Relaxed structures from a DFT study of Cr on Co's site in CoSi2 (Fm-3m)

They can include metastable forms and reference structures, such as a clean host or a free molecule. Learned potentials proposed many of the starting structures, and made any amorphous part.

A periodic cell (Co31CrSi64, net moment 2.6 μB), relaxed in r2SCAN:
96
Lattice="0 -10.6305 0 -10.6305 0 0 0 0 -10.6305" pbc="T T T"
Co -5.302 -10.62 -10.62
Co -7.997 -7.973 -10.608
Co -2.617 -7.973 -10.608
Co -5.302 -5.326 -10.62
Co -7.949 -2.658 -10.624
Co -2.681 -2.658 -10.624
Si -9.253 -9.482 -9.482
Si -9.253 -6.463 -9.482
Si -6.617 -9.303 -9.303
Si -3.966 -9.296 -9.296
Si -1.262 -9.308 -9.308
Si -6.617 -6.642 -9.303
Si -3.966 -6.649 -9.296
Si -1.262 -6.638 -9.308
Si -9.306 -3.953 -9.314
Si -6.636 -3.995 -9.297
Si -3.976 -3.999 -9.287
Si -1.333 -3.977 -9.313
Si -9.306 -1.362 -9.314
Si -6.636 -1.32 -9.297
Si -3.976 -1.316 -9.287
Si -1.333 -1.338 -9.313
Co -7.997 -10.608 -7.973
Co -2.617 -10.608 -7.973
Cr -10.273 -7.973 -7.973
Co -5.313 -7.973 -7.973
Co -7.997 -5.337 -7.973
Co -2.617 -5.337 -7.973
Co -5.317 -2.658 -7.973
Co -0.009 -2.658 -7.973
Si -3.976 -3.999 -6.658
Si -3.976 -1.316 -6.658
Si -6.617 -9.303 -6.642
Si -3.966 -9.296 -6.649
Si -1.262 -9.308 -6.638
Si -6.617 -6.642 -6.642
Si -3.966 -6.649 -6.649
Si -1.262 -6.638 -6.638
Si -9.306 -3.953 -6.631
Si -6.636 -3.995 -6.649
Si -1.333 -3.977 -6.632
Si -9.306 -1.362 -6.631
Si -6.636 -1.32 -6.649
Si -1.333 -1.338 -6.632
Si -9.253 -9.482 -6.463
Si -9.253 -6.463 -6.463
Co -5.302 -10.62 -5.326
Co -7.997 -7.973 -5.337
Co -2.617 -7.973 -5.337
Co -5.302 -5.326 -5.326
Co -7.949 -2.658 -5.322
Co -2.681 -2.658 -5.322
Co -0.016 -5.25 -5.25
Co -0.016 -0.065 -5.25
Si -9.306 -9.314 -3.953
Si -6.636 -9.297 -3.995
Si -3.976 -9.287 -3.999
Si -1.333 -9.313 -3.977
Si -3.976 -6.658 -3.999
Si -9.306 -6.631 -3.953
Si -6.636 -6.649 -3.995
Si -1.333 -6.632 -3.977
Si -9.274 -3.965 -3.965
Si -6.626 -3.988 -3.988
Si -3.997 -3.991 -3.991
Si -1.365 -3.964 -3.964
Si -9.274 -1.351 -3.965
Si -1.365 -1.351 -3.964
Si -6.626 -1.327 -3.988
Si -3.997 -1.324 -3.991
Co -7.949 -10.624 -2.658
Co -2.681 -10.624 -2.658
Co -5.317 -7.973 -2.658
Co -0.009 -7.973 -2.658
Co -7.949 -5.322 -2.658
Co -2.681 -5.322 -2.658
Co -10.629 -2.658 -2.658
Co -5.307 -2.658 -2.658
Si -9.306 -9.314 -1.362
Si -9.306 -6.631 -1.362
Si -9.274 -3.965 -1.351
Si -1.365 -3.964 -1.351
Si -9.274 -1.351 -1.351
Si -1.365 -1.351 -1.351
Si -6.636 -9.297 -1.32
Si -3.976 -9.287 -1.316
Si -1.333 -9.313 -1.338
Si -3.976 -6.658 -1.316
Si -6.636 -6.649 -1.32
Si -1.333 -6.632 -1.338
Si -6.626 -3.988 -1.327
Si -3.997 -3.991 -1.324
Si -6.626 -1.327 -1.327
Si -3.997 -1.324 -1.324
Co -0.016 -5.25 -0.065
Co -0.016 -0.065 -0.065

A periodic cell (Co31CrSi64, net moment 1.3 μB), relaxed in RPBE:
96
Lattice="0 -10.7811 0 -10.7811 0 0 0 0 -10.7811" pbc="T T T"
Co -5.374 -10.771 -10.771
Co -8.101 -8.086 -10.756
Co -2.652 -8.086 -10.758
Co -5.374 -5.401 -10.771
Co -8.066 -2.695 -10.773
Co -2.72 -2.695 -10.773
Si -9.4 -9.604 -9.604
Si -9.4 -6.568 -9.604
Si -6.708 -9.437 -9.437
Si -4.019 -9.427 -9.427
Si -1.265 -9.414 -9.414
Si -1.265 -6.757 -9.414
Si -6.708 -6.735 -9.437
Si -4.019 -6.745 -9.427
Si -6.731 -4.053 -9.433
Si -4.032 -4.055 -9.417
Si -9.437 -4.015 -9.444
Si -1.353 -4.034 -9.444
Si -9.437 -1.375 -9.444
Si -1.353 -1.356 -9.444
Si -6.731 -1.337 -9.433
Si -4.032 -1.335 -9.417
Co -8.101 -10.756 -8.086
Co -2.652 -10.758 -8.086
Cr -10.409 -8.086 -8.086
Co -5.39 -8.086 -8.086
Co -8.101 -5.415 -8.086
Co -2.652 -5.414 -8.086
Co -5.4 -2.695 -8.086
Co -0.009 -2.695 -8.086
Si -1.265 -9.414 -6.757
Si -1.265 -6.757 -6.757
Si -4.032 -4.055 -6.754
Si -4.032 -1.335 -6.754
Si -6.708 -9.437 -6.735
Si -4.019 -9.427 -6.745
Si -6.708 -6.735 -6.735
Si -4.019 -6.745 -6.745
Si -6.731 -4.053 -6.739
Si -9.437 -4.015 -6.728
Si -1.353 -4.034 -6.728
Si -9.437 -1.375 -6.728
Si -1.353 -1.356 -6.728
Si -6.731 -1.337 -6.739
Si -9.4 -9.604 -6.568
Si -9.4 -6.568 -6.568
Co -5.374 -10.771 -5.401
Co -8.101 -8.086 -5.415
Co -2.652 -8.086 -5.414
Co -5.374 -5.401 -5.401
Co -8.066 -2.695 -5.399
Co -2.72 -2.695 -5.398
Co -0.023 -5.327 -5.327
Co -0.023 -0.063 -5.327
Si -6.731 -9.433 -4.053
Si -4.032 -9.417 -4.055
Si -4.032 -6.754 -4.055
Si -6.731 -6.739 -4.053
Si -9.437 -9.444 -4.015
Si -1.353 -9.444 -4.034
Si -9.437 -6.728 -4.015
Si -1.353 -6.728 -4.034
Si -9.408 -4.023 -4.023
Si -6.721 -4.044 -4.044
Si -4.053 -4.048 -4.048
Si -1.386 -4.021 -4.021
Si -9.408 -1.368 -4.023
Si -1.386 -1.37 -4.021
Si -6.721 -1.347 -4.044
Si -4.053 -1.343 -4.048
Co -8.066 -10.773 -2.695
Co -2.72 -10.773 -2.695
Co -5.4 -8.086 -2.695
Co -0.009 -8.086 -2.695
Co -8.066 -5.399 -2.695
Co -2.72 -5.398 -2.695
Co -10.779 -2.695 -2.695
Co -5.382 -2.695 -2.695
Si -9.437 -9.444 -1.375
Si -1.353 -9.444 -1.356
Si -9.437 -6.728 -1.375
Si -1.353 -6.728 -1.356
Si -9.408 -4.023 -1.368
Si -1.386 -4.021 -1.37
Si -9.408 -1.368 -1.368
Si -1.386 -1.37 -1.37
Si -6.731 -9.433 -1.337
Si -4.032 -9.417 -1.335
Si -4.032 -6.754 -1.335
Si -6.731 -6.739 -1.337
Si -6.721 -4.044 -1.347
Si -4.053 -4.048 -1.343
Si -6.721 -1.347 -1.347
Si -4.053 -1.343 -1.343
Co -0.023 -5.327 -0.063
Co -0.023 -0.063 -0.063
